Relaxed point defects in Ba3V4O13 (C2/c)

Each is one defect in a periodic cell, named by the atoms that it adds and removes. Nearby atoms may have rearranged, and its site needn't be the most stable one. Unless it was free, the lattice is the bulk crystal's, which may come from another functional.

Te in place of one V atom (Ba18O78TeV23, charge +1), loosely relaxed in HSE06:
120
Lattice="3.9701 0 -9.4421 -11.9928 0 -9.7776 7.9815 13.3176 0.1678" pbc="T T T"
V -2.322 8.694 -17.829
O -6.426 1.318 -17.551
O -1.033 8.211 -16.691
Ba -4.361 2.858 -16.21
O -3.654 5.656 -15.968
V 0.259 8.678 -15.551
O 0.532 12.38 -15.288
O -7.126 2.691 -14.911
O 0.79 7.259 -14.897
O -2.132 3.018 -14.771
O -2.11 11.928 -14.804
V -3.524 6.145 -14.366
V -0.549 2.724 -14.318
O -3.865 7.924 -14.338
O -0.262 9.793 -14.307
V -0.554 11.576 -14.296
O 4.205 12.384 -14.135
O -1.96 5.837 -13.858
O -4.851 1.6 -13.784
O -4.607 5.282 -13.41
O 3.447 9.76 -13.192
V -4.31 0.209 -13.089
V -4.347 9.069 -13.103
O -0.368 3.223 -12.725
O -0.387 12.084 -12.7
Ba -7.529 1.456 -12.477
Ba 0.447 5.961 -12.489
O -5.614 8.443 -12.267
O 2.416 4.029 -12.082
O 2.425 12.873 -12.071
O -3.005 0.716 -11.974
Ba -3.016 3.574 -11.999
O -3.031 9.515 -11.975
Ba -3.018 12.409 -11.964
O -8.432 4.013 -11.864
Ba 4.934 8.034 -11.783
O -0.453 8.438 -11.681
O 7.534 12.899 -11.545
Ba -6.472 5.964 -11.418
Ba 1.495 1.528 -11.342
Ba 1.49 10.396 -11.325
O -5.637 3.234 -11.213
O 2.32 7.644 -11.045
V -1.698 0.219 -10.859
V -1.716 9.07 -10.847
O -9.562 0.853 -10.699
O -1.492 5.311 -10.599
O 6.493 9.73 -10.392
O -1.152 1.604 -10.157
O -1.2 10.488 -10.175
O -4.123 5.846 -10.053
O 6.819 6.057 -10.001
O 3.859 10.276 -9.905
O 3.775 1.447 -9.805
V -10.6 1.749 -9.723
O -5.828 0.952 -9.624
V -5.429 2.72 -9.628
V -2.542 6.15 -9.597
O -2.207 7.929 -9.61
O -5.761 9.809 -9.624
O 5.714 3.522 -9.489
O 5.752 12.377 -9.491
O 2.224 5.368 -9.389
V 2.522 7.168 -9.449
V 5.429 10.604 -9.431
V 10.485 11.593 -9.303
O -3.841 2.988 -9.197
O -6.842 7.29 -9.055
O -3.924 11.943 -9.123
O 4.1 7.477 -9.01
O 1.065 2.876 -8.926
O 1.165 11.695 -8.911
O -6.454 3.576 -8.608
O 1.473 8.006 -8.448
O 9.391 12.406 -8.326
V 1.633 4.238 -8.225
V 1.677 13.107 -8.235
O -2.352 5.649 -8.003
O 5.594 10.129 -7.822
Ba -1.518 11.786 -7.76
Ba -1.55 2.892 -7.741
O -7.574 0.406 -7.558
Ba 6.493 7.441 -7.636
O 0.421 4.892 -7.354
Ba -4.983 5.354 -7.229
O 8.418 9.355 -7.222
Ba 2.965 0.705 -7.066
O 2.964 3.621 -7.053
Ba 2.962 9.806 -7.109
O 2.985 12.666 -7.104
O -2.421 0.419 -6.974
O -2.457 9.333 -6.939
O 5.608 4.97 -6.842
Ba -0.542 7.393 -6.602
Ba 7.475 11.796 -6.402
O 0.378 1.235 -6.321
O 0.342 10.127 -6.344
V 4.294 13.116 -5.966
O -3.479 3.584 -5.873
Te 4.296 4.185 -5.922
O 4.435 7.92 -5.77
O 4.806 11.707 -5.28
O 1.796 7.53 -5.175
O -4.172 0.951 -4.91
V 0.576 1.738 -4.726
O 0.233 3.517 -4.7
O 3.541 5.314 -4.709
V 3.356 7.193 -4.73
V 0.538 10.604 -4.741
O 2.159 1.444 -4.28
O 2.115 10.281 -4.289
O -0.85 6.06 -4.193
O 7.133 10.486 -3.998
O -0.465 0.891 -3.716
V -0.306 4.669 -3.494
O 3.598 7.671 -3.151
Ba 4.462 10.438 -2.846
O 1.01 5.167 -2.383
O 6.354 12.096 -1.457
V 2.302 4.663 -1.253

Te in place of one V atom (Ba18O78TeV23, atomic moments summing to 0.8 μB), loosely relaxed in HSE06:
120
Lattice="3.9701 0 -9.4421 -11.9928 0 -9.7776 7.9815 13.3176 0.1678" pbc="T T T"
O -2.876 7.288 -18.486
V -2.325 8.679 -17.797
O -6.408 1.153 -17.598
O -1.012 8.179 -16.683
Ba -4.566 2.97 -16.27
O -3.673 5.673 -15.936
V 0.311 8.633 -15.565
O 0.535 12.409 -15.264
O -7.376 2.815 -15.011
O 0.849 7.233 -14.878
O -2.159 3.023 -14.823
O -2.104 11.877 -14.828
V -0.579 2.739 -14.355
V -3.446 6.175 -14.344
O -3.789 7.952 -14.304
O -0.193 9.784 -14.344
V -0.546 11.555 -14.308
O 4.048 12.311 -14.262
O -4.956 1.565 -13.91
O -1.857 5.871 -13.93
O -4.467 5.333 -13.315
V -4.38 0.184 -13.22
O 3.484 9.706 -13.151
V -4.313 9.107 -13.097
O -0.397 3.244 -12.762
O -0.404 12.049 -12.707
Ba -7.539 1.507 -12.629
Ba 0.46 5.965 -12.448
O -3.013 0.674 -12.178
O -5.562 8.467 -12.249
O 2.38 3.972 -12.099
O 2.402 12.883 -12.118
Ba -3.009 3.538 -11.989
O -3.006 9.6 -11.976
Ba -3.026 12.454 -11.997
O -8.469 3.989 -11.852
Ba 4.942 7.976 -11.724
O -0.457 8.454 -11.682
Ba -6.484 5.959 -11.483
O 7.507 12.892 -11.519
Ba 1.457 1.488 -11.375
O -5.647 3.207 -11.261
Ba 1.48 10.413 -11.294
O 2.31 7.72 -11.014
V -1.792 0.226 -10.949
V -1.714 9.098 -10.844
O -9.489 0.829 -10.742
O -1.536 5.321 -10.625
O 6.423 9.828 -10.449
O -1.322 1.651 -10.269
O -1.171 10.484 -10.134
O -4.157 5.851 -10.02
O 3.851 1.433 -9.919
O 6.844 6.02 -9.941
O 3.792 10.244 -9.843
V -10.539 1.68 -9.746
V -5.489 2.733 -9.655
O -2.26 7.943 -9.652
O -5.824 0.955 -9.621
V -2.569 6.164 -9.604
O -5.778 9.825 -9.574
O 5.582 12.443 -9.571
O 2.038 5.415 -9.519
O 5.863 3.437 -9.367
V 2.48 7.169 -9.437
V 5.367 10.651 -9.448
V 10.493 11.604 -9.28
O -3.92 3.039 -9.172
O 0.952 2.858 -9.078
O -3.912 11.935 -9.108
O 4.07 7.4 -8.966
O 1.133 11.723 -8.865
O -6.554 3.596 -8.685
V 1.608 4.18 -8.355
O 1.458 8.006 -8.405
O 9.411 12.446 -8.311
V 1.663 13.143 -8.211
O -2.338 5.664 -8.014
Ba -1.568 2.901 -7.802
O 5.621 10.193 -7.848
Ba -1.502 11.773 -7.715
O -7.569 0.47 -7.538
Ba 6.46 7.39 -7.54
O 3.037 3.576 -7.437
O 0.487 4.784 -7.319
Ba -5.016 5.319 -7.278
O 8.419 9.327 -7.171
Ba 2.981 9.809 -7.079
O 2.982 12.685 -7.09
O -2.414 0.442 -7.003
Ba 3.008 0.776 -7.048
O -2.406 9.264 -6.973
O 5.49 4.982 -6.833
Ba -0.463 7.291 -6.539
Ba 7.489 11.794 -6.407
O 0.381 1.295 -6.348
O 0.345 9.989 -6.325
V 4.306 13.142 -5.98
O -3.495 3.577 -5.915
Te 4.038 4.403 -5.911
O 4.539 8.242 -5.56
O 4.83 11.744 -5.288
O 1.987 7.317 -5.1
O -4.173 0.968 -4.92
V 0.517 10.556 -4.752
V 0.533 1.718 -4.729
O 0.323 3.516 -4.606
V 3.563 7.32 -4.549
O 4.242 5.628 -4.394
O 2.116 10.341 -4.322
O 2.069 1.309 -4.22
O -0.785 6.054 -4.092
O 7.146 10.511 -4.006
O -0.576 0.861 -3.804
V -0.291 4.633 -3.409
O 3.605 7.868 -2.968
Ba 4.484 10.465 -2.868
O 0.947 5.085 -2.203
O 6.361 12.097 -1.441
V 2.318 4.613 -1.153

Te in place of one V atom (Ba18O78TeV23, charge -1), loosely relaxed in HSE06:
120
Lattice="3.9701 0 -9.4421 -11.9928 0 -9.7776 7.9815 13.3176 0.1678" pbc="T T T"
O -2.887 7.274 -18.457
V -2.34 8.663 -17.763
O -6.406 1.097 -17.647
O -0.999 8.166 -16.675
Ba -4.744 3.043 -16.282
O -3.696 5.665 -15.906
V 0.347 8.608 -15.575
O 0.536 12.437 -15.255
O -7.46 2.877 -15.064
O 0.876 7.218 -14.863
O -2.16 3.034 -14.822
O -2.099 11.855 -14.835
V -0.584 2.752 -14.354
O -0.148 9.786 -14.373
V -3.42 6.177 -14.323
O -3.758 7.955 -14.279
V -0.539 11.55 -14.317
O 3.995 12.292 -14.297
O -1.819 5.883 -13.953
O -4.969 1.569 -13.944
V -4.405 0.181 -13.258
O -4.407 5.347 -13.257
V -4.288 9.124 -13.09
O 3.51 9.712 -13.106
O -0.402 3.252 -12.757
Ba -7.541 1.56 -12.728
O -0.409 12.031 -12.713
Ba 0.475 5.964 -12.414
O -3.025 0.641 -12.222
O -5.521 8.492 -12.218
O 2.372 3.951 -12.086
O 2.377 12.902 -12.143
Ba -3.011 3.512 -11.974
O -2.975 9.637 -11.986
Ba -3.024 12.47 -12.003
O -8.463 3.998 -11.863
Ba 4.982 7.945 -11.725
O -0.443 8.463 -11.677
Ba -6.497 5.974 -11.517
O 7.495 12.882 -11.494
Ba 1.444 1.462 -11.39
O -5.653 3.183 -11.265
Ba 1.488 10.427 -11.265
V -1.827 0.215 -10.962
O 2.327 7.755 -11.022
O -9.418 0.816 -10.766
V -1.701 9.112 -10.845
O -1.565 5.332 -10.639
O 6.382 9.865 -10.471
O -1.397 1.656 -10.295
O -1.152 10.484 -10.115
O 3.919 1.373 -10.041
O -4.175 5.864 -9.996
O 6.835 6.003 -9.924
V -10.5 1.645 -9.792
O 3.757 10.257 -9.795
O -2.283 7.955 -9.675
O -5.807 0.952 -9.579
V -5.516 2.736 -9.647
O 2.017 5.446 -9.588
V -2.584 6.176 -9.604
O 5.536 12.458 -9.571
V 2.487 7.173 -9.452
O -5.816 9.825 -9.538
O 5.905 3.4 -9.366
V 5.34 10.661 -9.438
V 10.497 11.595 -9.265
O 0.881 2.856 -9.191
O -3.958 3.075 -9.142
O -3.9 11.897 -9.107
O 4.08 7.397 -8.974
O 1.107 11.738 -8.83
O -6.602 3.597 -8.704
V 1.636 4.132 -8.448
O 1.469 8.004 -8.403
O 9.432 12.463 -8.301
V 1.649 13.153 -8.171
O -2.327 5.676 -8.017
Ba -1.539 2.926 -7.822
O 5.633 10.206 -7.845
O 3.041 3.503 -7.655
Ba -1.499 11.76 -7.692
O -7.579 0.497 -7.511
Ba 6.406 7.336 -7.466
O 0.57 4.735 -7.329
Ba -5.037 5.295 -7.29
O 8.411 9.301 -7.12
O 2.967 12.678 -7.05
O -2.425 0.459 -7.013
Ba 3.029 0.84 -7.047
O -2.367 9.217 -6.994
Ba 3 9.776 -7.032
O 5.329 5.011 -6.836
Ba -0.382 7.216 -6.53
O 0.379 1.283 -6.372
Ba 7.492 11.794 -6.407
O 0.353 9.937 -6.294
V 4.309 13.155 -5.972
O -3.495 3.584 -5.914
Te 3.838 4.486 -5.892
O 4.612 8.368 -5.46
O 4.855 11.767 -5.275
O 2.1 7.283 -5.057
O -4.17 0.979 -4.91
V 0.498 1.688 -4.746
V 0.518 10.55 -4.739
O 0.275 3.479 -4.605
V 3.679 7.351 -4.473
O 4.431 5.76 -4.356
O 2.123 10.384 -4.316
O 2.022 1.278 -4.204
O -0.779 6.032 -4.074
O 7.162 10.521 -4.008
O -0.622 0.808 -3.857
V -0.297 4.604 -3.396
O 3.644 7.903 -2.878
Ba 4.497 10.459 -2.876
O 0.946 5.045 -2.194
O 6.364 12.079 -1.43
V 2.325 4.595 -1.145

La in place of one Ba atom (Ba17LaO78V24, charge +1), relaxed in r2SCAN:
120
Lattice="3.9701 0 -9.4421 -11.9928 0 -9.7776 7.9815 13.3176 0.1678" pbc="T T T"
O -2.896 7.316 -18.517
V -2.357 8.715 -17.799
O -6.544 1.237 -17.483
O -1.033 8.213 -16.696
Ba -4.507 2.949 -16.161
O -3.682 5.654 -15.973
V 0.293 8.71 -15.594
O 0.28 12.614 -15.483
O -7.109 2.827 -15.002
O 0.83 7.31 -14.877
O -2.155 3.039 -14.765
O -2.249 11.874 -14.706
V -3.506 6.147 -14.359
O -0.188 9.918 -14.395
V -0.617 11.667 -14.365
V -0.561 2.74 -14.303
O -3.895 7.923 -14.339
O 4.13 12.372 -14.191
O -1.907 5.867 -13.898
O -4.866 1.622 -13.754
O -4.56 5.264 -13.372
O 3.425 9.726 -13.206
V -4.331 0.189 -13.098
V -4.365 9.054 -13.078
O -0.369 12.172 -12.773
O -0.378 3.235 -12.692
Ba -7.497 1.536 -12.592
Ba 0.477 5.94 -12.497
O -5.62 8.425 -12.199
O 2.433 3.956 -12.116
O 2.382 12.862 -12.078
O -3.02 0.648 -11.967
Ba -3.019 3.541 -11.968
O -3.021 9.489 -11.973
Ba -3.018 12.293 -11.972
O -8.47 3.957 -11.829
Ba 4.963 7.997 -11.804
O -0.421 8.425 -11.739
O 7.542 12.863 -11.521
Ba -6.512 5.939 -11.447
Ba 1.458 1.538 -11.344
Ba 1.503 10.377 -11.319
O -5.659 3.238 -11.24
O 2.339 7.592 -11.072
V -1.68 9.055 -10.864
V -1.708 0.191 -10.836
O -9.709 0.844 -10.706
O -1.474 5.265 -10.57
O 6.502 9.728 -10.402
O -1.174 1.624 -10.179
O -1.16 10.505 -10.22
O -4.128 5.86 -10.046
O 6.804 6.024 -9.953
O 3.843 10.291 -9.883
V -10.699 1.728 -9.662
O -5.828 0.957 -9.639
O 3.61 1.454 -9.592
V -5.478 2.741 -9.629
V -2.53 6.146 -9.585
O -2.151 7.923 -9.605
O -5.842 9.925 -9.551
V 2.551 7.131 -9.454
O 5.659 3.483 -9.422
O 2.3 5.328 -9.374
V 5.435 10.59 -9.409
O 5.79 12.372 -9.411
O -3.884 3.041 -9.165
V 10.54 11.675 -9.246
O -3.795 11.892 -9.233
O 4.135 7.5 -9.015
O 1.071 2.825 -8.936
O 1.132 11.707 -8.895
O -6.542 3.606 -8.638
O 1.475 7.994 -8.472
V 1.704 4.173 -8.197
V 1.663 13.136 -8.222
O 9.633 12.62 -8.132
O -2.354 5.655 -7.97
Ba -1.528 2.951 -7.775
O 5.615 10.097 -7.797
Ba -1.492 11.791 -7.771
O -7.603 0.468 -7.56
Ba 6.449 7.359 -7.555
O 0.482 4.861 -7.316
Ba -5.003 5.345 -7.249
La 2.976 0.915 -7.085
O 2.978 3.493 -7.082
O 8.381 9.331 -7.132
Ba 2.976 9.769 -7.085
O 2.978 12.686 -7.086
O -2.423 9.327 -7.041
O -2.406 0.47 -6.943
O 5.475 4.859 -6.848
Ba -0.491 7.358 -6.61
O 0.506 1.236 -6.457
O 0.338 10.101 -6.372
Ba 7.443 11.789 -6.396
V 4.252 4.173 -5.968
O -3.469 3.608 -5.854
V 4.29 13.138 -5.947
O 4.483 7.997 -5.697
O 4.821 11.71 -5.275
O 1.823 7.506 -5.151
O -4.18 0.957 -4.862
V 0.692 1.725 -4.834
O 3.656 5.333 -4.795
V 0.519 10.591 -4.758
O 0.306 3.481 -4.736
V 3.408 7.136 -4.712
O 2.346 1.444 -4.571
O 2.112 10.297 -4.286
O -0.842 6.024 -4.21
O 7.107 10.503 -3.945
O -0.3 0.844 -3.791
V -0.276 4.625 -3.516
O 3.619 7.596 -3.094
Ba 4.45 10.381 -2.849
O 0.991 5.141 -2.356
O 6.325 12.178 -1.397
V 2.265 4.626 -1.204

La in place of one Ba atom (Ba17LaO78V24, charge -1), relaxed in r2SCAN:
120
Lattice="3.9701 0 -9.4421 -11.9928 0 -9.7776 7.9815 13.3176 0.1678" pbc="T T T"
V -2.351 8.674 -17.8
O -6.283 1.204 -17.689
O -1.063 8.245 -16.623
Ba -4.511 2.908 -16.215
O -3.679 5.654 -15.981
V 0.28 8.725 -15.524
O 0.523 12.551 -15.368
O -7.268 2.749 -14.894
O -2.199 2.987 -14.762
O 0.803 7.301 -14.833
O -2.12 11.962 -14.799
V -3.495 6.139 -14.363
V -0.586 2.735 -14.326
O -3.823 7.914 -14.324
O -0.144 9.951 -14.293
V -0.52 11.716 -14.328
O 3.954 12.346 -14.033
O -1.902 5.821 -13.904
O -4.98 1.682 -13.794
O -4.565 5.269 -13.37
V -4.328 9.089 -13.099
O 3.413 9.68 -13.147
V -4.484 0.279 -13.039
La -7.597 1.574 -12.698
O -0.394 3.254 -12.721
O -0.341 12.351 -12.749
Ba 0.481 5.959 -12.466
O -5.594 8.449 -12.225
O 2.391 3.972 -12.082
O -3.114 0.702 -11.959
Ba -3.03 3.553 -11.979
O -8.428 3.818 -11.963
O -2.998 9.574 -11.991
O 2.153 13.105 -11.988
Ba -2.983 12.442 -11.95
Ba 4.961 7.964 -11.783
O -0.412 8.464 -11.715
O 7.495 12.888 -11.566
Ba -6.494 5.968 -11.511
Ba 1.482 1.509 -11.354
O -5.791 2.999 -11.325
Ba 1.49 10.438 -11.297
O 2.319 7.638 -11.056
V -1.75 0.226 -10.871
O -9.251 1.003 -10.897
V -1.684 9.112 -10.864
O -1.479 5.291 -10.587
O 6.476 9.723 -10.389
O -1.21 1.66 -10.201
O -1.164 10.565 -10.209
O -4.142 5.859 -10.106
O 3.992 1.364 -10.032
O 3.809 10.285 -9.877
V -10.406 1.741 -9.848
V -5.504 2.669 -9.67
V -2.551 6.171 -9.615
O -2.201 7.946 -9.637
O -5.798 9.833 -9.592
O -5.73 0.901 -9.471
O 5.737 12.38 -9.465
O 5.781 3.515 -9.447
O 2.213 5.37 -9.404
V 2.528 7.147 -9.446
V 5.404 10.602 -9.409
O -3.908 3.074 -9.286
V 10.499 11.605 -9.316
O -3.875 11.941 -9.177
O -6.801 7.225 -9.041
O 4.139 7.455 -9.026
O 1.2 2.759 -8.9
O 1.159 11.639 -8.815
O -6.559 3.564 -8.687
O 1.471 8.005 -8.432
O 9.429 12.486 -8.34
V 1.673 4.201 -8.193
V 1.684 13.06 -8.104
O -2.398 5.679 -7.997
Ba -1.54 2.918 -7.778
O 5.583 10.125 -7.792
Ba -1.504 11.764 -7.739
Ba 6.453 7.32 -7.608
O -7.57 0.395 -7.42
O 0.373 4.846 -7.374
Ba -5.034 5.351 -7.311
Ba 3.03 0.912 -7.212
O 8.34 9.31 -7.205
O -2.392 0.448 -6.965
O 2.967 3.731 -7.03
O -2.433 9.321 -6.992
Ba 2.954 9.763 -7.043
O 3.002 12.582 -6.985
O 5.542 4.818 -6.721
Ba -0.512 7.35 -6.575
Ba 7.506 11.808 -6.416
O 0.469 1.234 -6.337
O 0.31 10.124 -6.309
O -3.524 3.592 -5.924
V 4.258 4.19 -5.869
V 4.34 13.11 -5.909
O 4.525 8.001 -5.713
O 1.853 7.533 -5.17
O 4.892 11.705 -5.206
O -4.157 0.973 -4.862
V 0.639 1.727 -4.727
O 0.263 3.48 -4.703
O 3.726 5.396 -4.695
V 3.439 7.181 -4.703
V 0.47 10.605 -4.687
O 2.248 1.449 -4.191
O -0.838 6.073 -4.175
O 2.08 10.361 -4.236
O 7.155 10.517 -4.01
O -0.451 0.861 -3.762
V -0.31 4.643 -3.487
O 3.636 7.689 -3.094
Ba 4.46 10.405 -2.829
O 1.011 5.122 -2.367
O 6.357 12.093 -1.492
V 2.356 4.606 -1.302
O 2.934 6.025 -0.636

La in place of one Ba atom (Ba17LaO78V24, atomic moments summing to 0.9 μB), loosely relaxed in r2SCAN:
120
Lattice="3.9701 0 -9.4421 -11.9928 0 -9.7776 7.9815 13.3176 0.1678" pbc="T T T"
V -2.334 8.663 -17.79
O -6.286 1.181 -17.688
O -1.087 8.26 -16.565
Ba -4.522 2.883 -16.239
O -3.688 5.623 -15.986
V 0.266 8.724 -15.479
O 0.525 12.52 -15.369
O -7.263 2.76 -14.934
O -2.207 2.956 -14.753
O 0.793 7.296 -14.815
O -2.111 11.923 -14.792
V -3.509 6.118 -14.373
V -0.597 2.711 -14.314
O -3.807 7.907 -14.342
V -0.512 11.7 -14.316
O -0.123 9.928 -14.232
O 3.939 12.353 -14.036
O -1.925 5.789 -13.898
O -5.012 1.66 -13.798
O -4.585 5.26 -13.381
O 3.412 9.665 -13.168
V -4.312 9.063 -13.111
V -4.488 0.274 -13.039
La -7.632 1.608 -12.68
O -0.403 3.236 -12.714
O -0.333 12.34 -12.746
Ba 0.494 5.925 -12.459
O -5.573 8.425 -12.24
O 2.408 3.946 -12.1
O -3.107 0.709 -11.981
Ba -3.026 3.578 -11.963
O -8.372 3.783 -11.975
O -2.995 9.557 -11.992
Ba -2.976 12.45 -11.953
O 2.185 13.094 -11.965
Ba 4.964 7.935 -11.781
O -0.435 8.432 -11.694
O 7.484 12.885 -11.557
Ba -6.491 5.94 -11.489
Ba 1.509 1.503 -11.373
O -5.74 2.979 -11.289
Ba 1.478 10.422 -11.319
O 2.301 7.659 -11.057
V -1.759 0.221 -10.873
O -9.248 0.982 -10.907
V -1.696 9.094 -10.852
O -1.461 5.304 -10.561
O 6.48 9.724 -10.384
O -1.208 1.637 -10.189
O -1.156 10.54 -10.208
O -4.119 5.845 -10.1
O 3.99 1.347 -10.041
V -10.405 1.731 -9.852
O 3.812 10.272 -9.9
V -5.461 2.642 -9.64
V -2.541 6.171 -9.592
O -2.218 7.962 -9.608
O -5.761 9.787 -9.591
V 2.491 7.154 -9.453
O 5.714 12.393 -9.473
O -5.649 0.858 -9.44
O 5.792 3.476 -9.446
O 2.187 5.364 -9.448
V 5.397 10.601 -9.42
O -3.877 3.076 -9.255
V 10.512 11.574 -9.316
O -3.868 11.919 -9.177
O -6.767 7.207 -9.017
O 4.084 7.473 -8.993
O 1.179 2.779 -8.912
O 1.174 11.633 -8.827
O -6.526 3.527 -8.667
O 1.419 7.995 -8.446
O 9.438 12.442 -8.338
V 1.67 4.215 -8.222
V 1.709 13.036 -8.101
O -2.395 5.679 -7.976
O 5.57 10.13 -7.802
Ba -1.503 11.764 -7.751
Ba -1.529 2.902 -7.743
Ba 6.459 7.308 -7.654
O -7.553 0.377 -7.446
O 0.381 4.856 -7.397
Ba -5.029 5.334 -7.291
Ba 3.046 0.886 -7.223
O 8.337 9.3 -7.242
O 2.966 3.752 -7.059
Ba 2.95 9.723 -7.056
O -2.423 0.42 -6.959
O -2.461 9.315 -6.957
O 2.982 12.541 -6.94
O 5.527 4.818 -6.726
Ba -0.527 7.356 -6.552
O 0.467 1.21 -6.369
Ba 7.509 11.802 -6.41
O 0.313 10.127 -6.311
O -3.536 3.57 -5.907
V 4.243 4.198 -5.888
V 4.326 13.09 -5.884
O 4.546 7.985 -5.713
O 1.881 7.54 -5.195
O 4.907 11.703 -5.18
O -4.154 0.943 -4.836
V 0.638 1.714 -4.757
O 0.253 3.454 -4.758
O 3.721 5.374 -4.7
V 3.455 7.173 -4.71
V 0.47 10.602 -4.691
O 2.25 1.436 -4.222
O -0.839 6.072 -4.175
O 2.074 10.36 -4.231
O 7.153 10.479 -4.021
O -0.449 0.842 -3.794
V -0.292 4.63 -3.509
O 3.651 7.682 -3.106
Ba 4.467 10.381 -2.821
O 1.029 5.109 -2.419
O 6.361 12.059 -1.488
V 2.386 4.602 -1.316
O 2.902 6.063 -0.641

La in place of one Ba atom (Ba17LaO78V24, charge +1), loosely relaxed in HSE06:
120
Lattice="3.9701 0 -9.4421 -11.9928 0 -9.7776 7.9815 13.3176 0.1678" pbc="T T T"
O -2.892 7.34 -18.512
V -2.36 8.718 -17.787
O -6.545 1.237 -17.509
O -1.032 8.222 -16.694
Ba -4.505 2.945 -16.158
O -3.679 5.655 -15.945
V 0.294 8.715 -15.598
O 0.25 12.601 -15.502
O -7.11 2.844 -14.999
O 0.826 7.335 -14.875
O -2.15 3.029 -14.771
O -2.252 11.861 -14.703
O -0.194 9.929 -14.422
V -0.635 11.667 -14.378
V -0.568 2.739 -14.321
V -3.498 6.148 -14.346
O -3.896 7.916 -14.312
O 4.125 12.366 -14.159
O -1.911 5.878 -13.895
O -4.859 1.602 -13.756
O -4.53 5.276 -13.351
O 3.449 9.74 -13.185
V -4.338 0.188 -13.088
V -4.365 9.054 -13.073
O -0.374 12.173 -12.804
O -0.38 3.235 -12.725
Ba -7.5 1.551 -12.598
Ba 0.475 5.951 -12.494
O -5.615 8.442 -12.203
O 2.44 3.968 -12.125
O 2.382 12.875 -12.077
O -3.02 0.637 -11.967
Ba -3.021 3.533 -11.971
O -3.019 9.48 -11.974
Ba -3.019 12.281 -11.972
O -8.477 3.968 -11.826
Ba 4.963 7.988 -11.804
O -0.423 8.44 -11.739
Ba -6.513 5.952 -11.451
O 7.543 12.876 -11.525
Ba 1.463 1.553 -11.344
Ba 1.511 10.385 -11.314
O -5.659 3.236 -11.216
O 2.342 7.59 -11.045
V -1.675 9.054 -10.874
V -1.7 0.187 -10.849
O -9.746 0.854 -10.721
O -1.509 5.276 -10.592
O 6.474 9.738 -10.419
O -1.176 1.6 -10.181
O -1.16 10.485 -10.224
O -4.128 5.875 -10.047
O 6.8 6.002 -9.952
O 3.848 10.307 -9.88
V -10.714 1.73 -9.672
O -5.838 0.966 -9.607
O 3.608 1.465 -9.592
V -5.471 2.739 -9.621
V -2.541 6.148 -9.597
O -2.147 7.916 -9.636
O 5.657 3.472 -9.453
O -5.842 9.933 -9.519
V 2.558 7.128 -9.442
V 5.429 10.592 -9.42
O 5.8 12.364 -9.443
O 2.296 5.333 -9.342
O -3.889 3.027 -9.168
V 10.556 11.672 -9.229
O -3.791 11.874 -9.235
O 4.132 7.487 -9.017
O 1.07 2.843 -8.937
O 1.133 11.732 -8.893
O -6.513 3.596 -8.623
O 1.504 7.981 -8.451
V 1.697 4.17 -8.19
V 1.656 13.14 -8.209
O 9.667 12.609 -8.112
O -2.357 5.655 -7.998
Ba -1.536 2.944 -7.783
O 5.614 10.102 -7.821
Ba -1.493 11.774 -7.769
O -7.602 0.455 -7.554
Ba 6.442 7.346 -7.553
O 0.482 4.844 -7.32
Ba -5.003 5.353 -7.249
La 2.977 0.93 -7.084
O 2.977 3.502 -7.08
O 8.385 9.319 -7.132
Ba 2.979 9.772 -7.081
O 2.977 12.698 -7.085
O -2.427 9.314 -7.034
O -2.408 0.456 -6.943
O 5.473 4.842 -6.841
Ba -0.482 7.346 -6.614
O 0.507 1.237 -6.432
Ba 7.444 11.775 -6.393
O 0.341 10.103 -6.341
V 4.258 4.17 -5.97
V 4.295 13.14 -5.956
O -3.495 3.596 -5.876
O 4.458 7.983 -5.717
O 4.814 11.731 -5.272
O 1.829 7.495 -5.153
O -4.176 0.965 -4.894
V 0.709 1.727 -4.826
O 3.659 5.338 -4.823
O 0.31 3.472 -4.708
V 3.402 7.133 -4.728
V 0.524 10.594 -4.742
O 2.349 1.455 -4.569
O 2.105 10.309 -4.282
O -0.836 6.002 -4.219
O 7.109 10.485 -3.942
O -0.263 0.857 -3.776
V -0.276 4.625 -3.513
O 3.617 7.596 -3.124
Ba 4.443 10.388 -2.848
O 0.991 5.134 -2.358
O 6.329 12.176 -1.362
V 2.266 4.624 -1.211
